Relaxed point defects in Bi2O2S (Pnnm)

Each is one defect in a periodic cell, named by the atoms that it adds and removes. Nearby atoms may have rearranged, and its site needn't be the most stable one. Unless it was free, the lattice is the bulk crystal's, which may come from another functional.

One interstitial Ga atom (Bi32GaO32S16, charge +3), loosely relaxed in r2SCAN:
81
Lattice="-7.8404 0 7.6979 -7.8404 0 -7.6979 0 -11.9647 0" pbc="T T T"
O -7.704 -9.255 -5.798
S -9.79 -6.024 -5.77
O -8.128 -2.941 -5.775
Bi -6.25 -1.721 -5.708
Bi -9.641 -10.375 -5.508
O -5.596 -8.971 -3.88
Bi -7.493 -7.822 -3.911
O -6.164 -3.014 -3.863
S -11.77 -11.946 -3.828
O -9.546 -8.971 -3.797
Bi -11.378 -7.663 -3.829
Bi -8.198 -4.236 -3.843
Bi -4.249 -4.189 -3.826
O -10.088 -3.014 -3.849
S -7.908 -0.093 -3.765
Bi -13.134 -10.302 -2.004
O -3.637 -8.991 -1.986
Bi -5.52 -10.196 -1.911
O -11.438 -8.966 -1.896
O -7.521 -8.964 -1.947
S -13.645 -6.025 -1.92
S -9.8 -6.013 -1.901
S -1.971 -6.009 -1.923
S -5.918 -5.948 -1.943
O -8.135 -2.983 -1.929
O -4.205 -3.001 -1.942
O -12.035 -2.924 -1.938
Bi -10.128 -1.686 -1.942
Bi -6.287 -1.7 -1.887
Bi -2.392 -1.739 -1.901
Bi -9.376 -10.212 -1.839
S -11.662 -11.859 -0.005
Ga -15.532 -9.786 -0.008
O -1.735 -9.319 0
O -13.729 -9.018 -0.01
O -9.427 -8.876 -0.004
O -5.549 -8.94 -0.001
Bi -3.302 -7.779 0.008
Bi -11.171 -7.556 0.001
Bi -7.308 -7.609 0.014
Bi -14.921 -7.066 0.016
Bi -8.237 -4.25 -0.013
Bi -4.404 -4.339 -0.012
Bi -12.088 -4.108 -0.004
Bi -0.425 -4.099 -0.01
O -10.077 -2.966 0
O -6.19 -3.029 0.003
O -2.261 -2.967 0.005
O -14.007 -2.943 -0.001
S -4.043 -0.131 0.002
S -7.826 -0.034 0
S -0.026 -0.048 -0.003
Bi -9.379 -10.209 1.829
Bi -5.521 -10.201 1.899
O -11.443 -8.96 1.898
S -13.636 -6.016 1.931
S -9.801 -6.012 1.901
S -5.899 -5.958 1.941
O -8.136 -2.986 1.924
O -4.206 -3.006 1.936
O -12.034 -2.921 1.933
Bi -6.285 -1.706 1.896
Bi -2.394 -1.741 1.918
Bi -13.144 -10.29 1.993
O -7.523 -8.963 1.953
O -3.636 -8.997 1.991
Bi -10.123 -1.684 1.955
S -11.775 -11.944 3.821
O -9.551 -8.969 3.791
Bi -11.38 -7.657 3.839
Bi -8.2 -4.24 3.826
Bi -4.254 -4.197 3.813
S -7.92 -0.09 3.758
O -5.596 -8.973 3.876
Bi -7.49 -7.827 3.934
O -10.086 -3.009 3.851
O -6.166 -3.022 3.867
Bi -9.647 -10.381 5.49
Bi -6.248 -1.725 5.721
O -7.718 -9.253 5.79
O -8.128 -2.941 5.766

One interstitial Ga atom (Bi32GaO32S16, charge +1), loosely relaxed in r2SCAN:
81
Lattice="-7.8404 0 7.6979 -7.8404 0 -7.6979 0 -11.9647 0" pbc="T T T"
S -9.767 -6 -5.772
O -7.571 -9.254 -5.724
O -8.151 -2.864 -5.689
Bi -6.262 -1.721 -5.695
Bi -9.494 -10.382 -5.613
Bi -7.424 -7.815 -3.897
Bi -4.297 -4.259 -3.86
O -6.172 -3.035 -3.877
O -9.506 -9.002 -3.828
O -5.555 -9.004 -3.849
Bi -11.358 -7.736 -3.832
Bi -8.269 -4.267 -3.836
O -10.127 -3.04 -3.843
S -7.877 -0.069 -3.777
S -3.927 -0.067 -3.845
Bi -13.185 -10.351 -1.972
S -13.539 -6.145 -1.968
S -5.927 -5.98 -1.956
O -4.267 -3.014 -1.985
Bi -2.51 -1.688 -1.971
Bi -9.351 -10.236 -1.86
Bi -5.495 -10.238 -1.88
O -11.433 -9.02 -1.923
O -7.523 -8.982 -1.922
O -3.619 -9.023 -1.937
S -9.815 -5.956 -1.901
O -12.053 -2.963 -1.931
O -8.145 -3.01 -1.933
Bi -6.319 -1.751 -1.914
Bi -10.173 -1.726 -1.93
S -7.801 -11.962 -0.002
S -15.577 -11.738 -0.005
Ga -15.37 -9.244 0.005
O -13.408 -9.215 0.006
O -1.675 -9.198 0.003
O -9.48 -8.935 0.004
O -5.561 -8.943 0.004
Bi -3.377 -7.786 0.018
Bi -11.387 -7.747 0.02
Bi -7.378 -7.66 0.012
Bi -15.242 -6.585 0.039
Bi -8.276 -4.316 -0.013
Bi -4.363 -4.287 -0.017
Bi -12.108 -4.173 -0.019
Bi -0.501 -3.845 -0.035
O -10.098 -3.021 -0.002
O -6.178 -3.022 -0.003
O -14.016 -2.945 -0.012
O -2.538 -2.828 0
S -11.633 -0.003 -0.005
S -3.997 -0.009 -0.019
Bi -9.346 -10.234 1.872
Bi -5.508 -10.229 1.892
O -11.434 -9.02 1.938
O -7.519 -8.976 1.936
S -9.823 -5.967 1.887
O -12.06 -2.96 1.913
O -8.143 -3.001 1.921
Bi -6.307 -1.752 1.909
Bi -10.177 -1.725 1.928
Bi -13.19 -10.355 1.978
O -3.619 -9.026 1.95
S -13.502 -6.171 1.982
S -5.907 -5.996 1.953
O -4.258 -3.017 1.974
Bi -2.489 -1.708 1.98
O -9.507 -8.991 3.834
Bi -8.269 -4.253 3.818
Bi -4.306 -4.269 3.837
O -10.136 -3.035 3.83
S -3.934 -0.069 3.844
S -7.859 -0.043 3.761
O -5.557 -8.999 3.853
Bi -7.419 -7.799 3.931
Bi -11.372 -7.736 3.855
O -6.166 -3.034 3.862
Bi -9.493 -10.37 5.615
O -8.145 -2.83 5.643
O -7.572 -9.236 5.738
Bi -6.252 -1.708 5.68
S -9.782 -5.964 5.786

One interstitial Ga atom (Bi32GaO32S16, charge +2, atomic moments summing to 0.8 μB), loosely relaxed in r2SCAN:
81
Lattice="-7.8404 0 7.6979 -7.8404 0 -7.6979 0 -11.9647 0" pbc="T T T"
O -7.638 -9.256 -5.758
S -9.749 -6.049 -5.769
O -8.117 -2.893 -5.729
Bi -6.24 -1.692 -5.687
Bi -9.582 -10.379 -5.554
O -5.579 -8.979 -3.866
Bi -7.467 -7.817 -3.922
O -10.098 -3.035 -3.851
O -6.162 -3.015 -3.862
O -9.534 -8.99 -3.814
Bi -11.381 -7.701 -3.828
Bi -8.209 -4.239 -3.846
Bi -4.27 -4.217 -3.848
S -7.887 -0.079 -3.76
Bi -13.16 -10.32 -1.971
O -3.632 -9.015 -1.962
O -4.228 -3.008 -1.959
Bi -5.525 -10.215 -1.908
O -11.443 -8.984 -1.909
O -7.527 -8.972 -1.937
S -13.633 -6.072 -1.937
S -9.838 -5.991 -1.886
S -5.91 -5.957 -1.934
O -8.133 -2.998 -1.928
O -12.04 -2.939 -1.94
Bi -10.144 -1.703 -1.945
Bi -6.291 -1.726 -1.89
Bi -2.458 -1.702 -1.933
Bi -9.367 -10.221 -1.846
S -7.808 -11.963 -0.001
S -15.649 -11.881 -0.005
S -11.64 -11.928 -0.005
Ga -15.442 -9.562 -0.001
O -13.558 -9.209 -0.001
O -1.697 -9.246 0.003
O -5.562 -8.952 0
O -9.465 -8.895 -0.002
Bi -3.356 -7.793 0.012
Bi -11.279 -7.625 0.01
Bi -7.342 -7.633 0.012
Bi -15.235 -6.769 0.022
Bi -8.259 -4.281 -0.012
Bi -4.383 -4.328 -0.012
Bi -12.097 -4.133 -0.009
Bi -0.418 -3.96 -0.018
O -10.088 -2.991 -0.001
O -6.18 -3.037 0.002
O -14.001 -2.912 -0.005
O -2.359 -2.906 0.001
S -4.021 -0.095 -0.006
Bi -9.368 -10.218 1.841
Bi -5.532 -10.216 1.903
O -11.443 -8.981 1.916
O -7.527 -8.97 1.942
S -13.616 -6.076 1.944
S -9.832 -6.001 1.882
S -5.888 -5.971 1.929
O -8.133 -2.997 1.922
O -12.042 -2.935 1.93
Bi -6.286 -1.731 1.901
Bi -2.448 -1.712 1.945
Bi -13.165 -10.314 1.969
O -3.633 -9.02 1.969
O -4.224 -3.012 1.95
Bi -10.142 -1.704 1.953
O -9.537 -8.986 3.813
Bi -11.383 -7.693 3.843
Bi -8.213 -4.239 3.829
Bi -4.274 -4.224 3.832
O -10.1 -3.031 3.846
S -7.886 -0.069 3.754
S -3.911 -0.047 3.837
O -5.58 -8.98 3.865
Bi -7.466 -7.816 3.946
O -6.161 -3.019 3.858
S -11.747 -0.044 3.859
Bi -9.583 -10.377 5.545
O -8.116 -2.884 5.708
Bi -6.237 -1.689 5.689
O -7.644 -9.246 5.761
S -9.766 -6.03 5.772
